Relaxed crystal structures

Ti4O7 (P-1), relaxed in r2SCAN:
{"group": "P-1", "cell": {"a": 5.593, "b": 6.924, "c": 7.111, "alpha": 64.18, "beta": 71.1, "gamma": 74.89}, "sites": [["Ti", "2i", 0.1774, 0.1019, 0.2599], ["Ti", "2i", 0.194, 0.0997, 0.7604], ["Ti", "2i", 0.2768, 0.6275, 0.5908], ["Ti", "2i", 0.2887, 0.6294, 0.087], ["O", "2i", 0.0277, 0.1698, 0.5227], ["O", "2i", 0.0869, 0.3833, 0.7633], ["O", "2i", 0.1749, 0.7794, 0.7995], ["O", "2i", 0.2052, 0.9464, 0.0655], ["O", "2i", 0.3535, 0.3358, 0.0862], ["O", "2i", 0.3948, 0.5313, 0.3465], ["O", "2i", 0.4631, 0.8958, 0.37]]}

Na3Ti8O16 (Pm), relaxed in r2SCAN:
{"group": "Pm", "cell": {"a": 9.187, "b": 2.95, "c": 10.687, "beta": 89.87}, "sites": [["Na", "1a", 0, 0, 0], ["Na", "1a", 0.4993, 0, 0.1962], ["Na", "1b", 0.012, 0.5, 0.5016], ["Ti", "1a", 0.3234, 0, 0.9552], ["Ti", "1a", 0.3383, 0, 0.4541], ["Ti", "1a", 0.8201, 0, 0.2387], ["Ti", "1a", 0.8338, 0, 0.7442], ["Ti", "1b", 0.1751, 0.5, 0.2435], ["Ti", "1b", 0.1963, 0.5, 0.7359], ["Ti", "1b", 0.673, 0.5, 0.9496], ["Ti", "1b", 0.6881, 0.5, 0.4636], ["O", "1a", 0.0487, 0, 0.7023], ["O", "1a", 0.1408, 0, 0.367], ["O", "1a", 0.2329, 0, 0.1287], ["O", "1a", 0.3319, 0, 0.7782], ["O", "1a", 0.5462, 0, 0.485], ["O", "1a", 0.646, 0, 0.8314], ["O", "1a", 0.7328, 0, 0.0666], ["O", "1a", 0.8339, 0, 0.418], ["O", "1b", 0.1787, 0.5, 0.9199], ["O", "1b", 0.2685, 0.5, 0.5635], ["O", "1b", 0.3657, 0.5, 0.3255], ["O", "1b", 0.4652, 0.5, 1.0012], ["O", "1b", 0.6779, 0.5, 0.2777], ["O", "1b", 0.7852, 0.5, 0.6271], ["O", "1b", 0.8691, 0.5, 0.8695], ["O", "1b", 0.9637, 0.5, 0.1966]]}

Ti3O5 (C2/m), relaxed in r2SCAN:
{"group": "C2/m", "cell": {"a": 9.761, "b": 3.78, "c": 9.959, "beta": 91.57}, "sites": [["Ti", "4i", 0.6287, 0, 0.0521], ["Ti", "4i", 0.3032, 0, 0.2439], ["Ti", "4i", 0.6349, 0, 0.4348], ["O", "4i", 0.4488, 0, 0.3868], ["O", "4i", 0.1773, 0, 0.0614], ["O", "4i", 0.7339, 0, 0.2507], ["O", "4i", 0.4535, 0, 0.1315], ["O", "4i", 0.1887, 0, 0.4271]]}
